Relaxed surfaces of PCl4I (Pbcm)

Miller indices refer to the conventional cell with roughly a = 5.5 Å, b = 16.6 Å, c = 8.2 Å. A slab's termination, or an adsorbate's site, needn't be the most stable one. Unless it was free, the lattice is the bulk crystal's, which may come from another functional.

A (001) slab (32 Cl, 8 I and 8 P atoms), relaxed in r2SCAN+rVV10:
48
Lattice="5.5631 0 0 0 17.0905 0 0 0 29.1753" pbc="T T F"
Cl 4.382 2.07 7.064
Cl 1.181 10.615 7.064
Cl 1.201 0.642 8.685
P 5.46 2.135 8.733
I 2.092 6.874 8.654
Cl 4.362 9.187 8.685
P 0.103 10.68 8.733
I 3.471 15.42 8.654
Cl 0.839 3.894 8.756
Cl 4.724 12.439 8.756
Cl 4.207 2.006 10.269
Cl 1.356 10.551 10.269
Cl 4.221 6.446 11.019
Cl 1.342 14.991 11.019
I 2.012 1.582 12.575
Cl 0.791 4.577 12.612
P 5.399 6.328 12.618
Cl 1.168 7.787 12.637
I 3.551 10.128 12.575
Cl 4.772 13.123 12.612
P 0.164 14.873 12.618
Cl 4.395 16.332 12.637
Cl 4.25 6.429 14.235
Cl 1.314 14.974 14.235
Cl 4.25 2.116 14.941
Cl 1.314 10.661 14.941
Cl 1.168 0.758 16.539
Cl 4.395 9.303 16.539
P 5.399 2.217 16.558
Cl 0.791 3.968 16.563
I 2.012 6.963 16.6
P 0.164 10.762 16.558
Cl 4.772 12.513 16.563
I 3.551 15.508 16.6
Cl 4.221 2.099 18.156
Cl 1.342 10.645 18.156
Cl 4.207 6.539 18.906
Cl 1.356 15.084 18.906
Cl 0.839 4.652 20.419
P 5.46 6.41 20.442
Cl 4.724 13.197 20.419
P 0.103 14.955 20.442
I 2.092 1.671 20.521
Cl 1.201 7.903 20.49
I 3.471 10.216 20.521
Cl 4.362 16.448 20.49
Cl 4.382 6.475 22.111
Cl 1.181 15.02 22.111
